Relaxed structures: Ca(111) on TaN-ended Ta2N(10−11) (ε-Fe2N structure)

The metal film is strained to fit the substrate, and the learned potential PET-MAD placed it. DFT then relaxed the substrate's upper half and the film's two nearest planes, with the rest of the film rigid.

The strained film alone (32 Ca atoms), relaxed in r2SCAN+rVV10:
32
Lattice="3.3552 -9.8264 0 9.1474 4.9132 0 0 0 32.0087" pbc="T T F"
Ca 3.736 -6.696 16.798
Ca 7.567 -6.08 16.824
Ca 11.425 -5.466 16.818
Ca 9.036 -2.375 16.808
Ca 2.755 0.069 16.843
Ca 6.62 0.684 16.838
Ca 1.325 -3.615 16.898
Ca 5.166 -3.002 16.868
Ca 3.969 -8.921 19.979
Ca 5.427 -5.247 19.964
Ca 9.272 -4.617 19.952
Ca 3.037 -2.168 19.99
Ca 6.889 -1.542 19.964
Ca 10.734 -0.94 19.965
Ca 4.483 1.523 19.978
Ca 8.328 2.146 19.974
Ca 5.703 -7.479 23.166
Ca 3.301 -4.409 23.166
Ca 7.151 -3.795 23.166
Ca 11.001 -3.18 23.166
Ca 0.9 -1.338 23.166
Ca 4.75 -0.724 23.166
Ca 8.599 -0.11 23.166
Ca 6.198 2.961 23.166
Ca 3.619 -6.66 26.369
Ca 7.469 -6.046 26.369
Ca 11.319 -5.432 26.369
Ca 5.067 -2.976 26.369
Ca 8.917 -2.361 26.369
Ca 2.666 0.095 26.369
Ca 6.515 0.709 26.369
Ca 10.365 1.323 26.369

The substrate's slab alone (27 N and 54 Ta atoms), relaxed in r2SCAN+rVV10:
81
Lattice="3.3552 -9.8264 0 9.1474 4.9132 0 0 0 32.0087" pbc="T T F"
Ta 3.146 -8.196 5.5
Ta 5.077 -3.283 5.5
Ta 7.008 1.63 5.5
Ta 2.456 -2.789 5.998
Ta 9.673 -2.789 5.998
Ta 4.387 2.124 5.998
Ta 5.434 -5.879 6.497
Ta 7.364 -0.966 6.497
Ta 9.295 3.947 6.497
N 7.492 -5.761 6.634
N 2.206 -0.848 6.634
N 9.423 -0.848 6.634
Ta 2.37 -5.699 6.986
Ta 9.586 -5.699 6.986
Ta 4.301 -0.786 6.986
N 3.867 -7.167 7.172
N 5.797 -2.254 7.172
N 7.728 2.659 7.172
Ta 5.319 -8.73 7.468
Ta 7.249 -3.817 7.468
Ta 9.18 1.096 7.468
N 2.176 -3.701 7.834
N 9.393 -3.701 7.834
N 4.107 1.212 7.834
Ta 4.324 -3.59 8.128
Ta 11.54 -3.589 8.128
Ta 6.255 1.324 8.128
Ta 7.269 -6.654 8.697
Ta 1.983 -1.741 8.697
Ta 9.2 -1.741 8.697
Ta 4.319 -6.433 9.16
Ta 6.249 -1.52 9.16
Ta 8.18 3.393 9.16
Ta 1.977 -4.559 9.782
Ta 9.194 -4.559 9.782
Ta 3.908 0.354 9.782
N 4.115 -4.453 10.05
N 11.331 -4.453 10.05
N 6.045 0.46 10.05
Ta 4.337 -9.257 10.293
Ta 6.267 -4.343 10.293
Ta 8.198 0.57 10.293
N 7.736 -5.875 10.628
N 2.45 -0.961 10.628
N 9.667 -0.961 10.628
Ta 3.901 -2.495 10.945
Ta 11.118 -2.495 10.945
Ta 5.832 2.418 10.945
N 4.099 -7.33 11.16
N 6.03 -2.416 11.16
N 7.961 2.497 11.16
Ta 6.233 -7.183 11.401
Ta 0.947 -2.27 11.401
Ta 8.164 -2.27 11.401
Ta 3.952 -5.369 11.96
Ta 11.168 -5.369 11.96
Ta 5.882 -0.456 11.96
Ta 8.056 -5.084 12.6
Ta 2.77 -0.171 12.6
Ta 9.987 -0.171 12.6
Ta 3.892 -8.177 13.152
Ta 5.822 -3.264 13.152
Ta 7.753 1.649 13.152
N 6.026 -8.065 13.431
N 7.957 -3.152 13.431
N 9.887 1.762 13.431
Ta 2.874 -3.15 13.544
Ta 10.091 -3.15 13.544
Ta 4.805 1.764 13.544
N 4.428 -4.619 14.004
N 11.645 -4.619 14.004
N 6.359 0.295 14.004
Ta 5.92 -6.14 14.088
Ta 0.635 -1.227 14.088
Ta 7.851 -1.227 14.088
Ta 2.798 -5.926 14.406
Ta 10.015 -5.926 14.406
Ta 4.729 -1.013 14.406
N 7.972 -6.244 14.549
N 2.686 -1.33 14.549
N 9.903 -1.33 14.549

The strained film alone (32 Ca atoms), relaxed in r2SCAN+rVV10:
32
Lattice="3.3552 -9.8264 0 9.1474 4.9132 0 0 0 32.0087" pbc="T T F"
Ca 4.966 -7.19 16.715
Ca 8.816 -6.576 16.715
Ca 2.565 -4.12 16.715
Ca 6.415 -3.506 16.715
Ca 10.264 -2.891 16.715
Ca 4.013 -0.435 16.715
Ca 7.863 0.179 16.715
Ca 9.311 3.864 16.715
Ca 2.852 -6.366 19.86
Ca 6.702 -5.752 19.86
Ca 10.551 -5.138 19.86
Ca 4.3 -2.682 19.86
Ca 8.15 -2.067 19.86
Ca 1.899 0.389 19.86
Ca 5.748 1.003 19.86
Ca 9.598 1.617 19.86
Ca 3.157 -8.618 23.082
Ca 4.605 -4.934 23.082
Ca 8.455 -4.319 23.082
Ca 2.203 -1.863 23.082
Ca 6.053 -1.249 23.082
Ca 9.903 -0.634 23.082
Ca 3.651 1.822 23.082
Ca 7.501 2.436 23.082
Ca 4.923 -7.185 26.285
Ca 8.773 -6.571 26.285
Ca 2.521 -4.115 26.285
Ca 6.371 -3.5 26.285
Ca 10.22 -2.886 26.285
Ca 3.969 -0.43 26.285
Ca 7.819 0.184 26.285
Ca 9.267 3.869 26.285
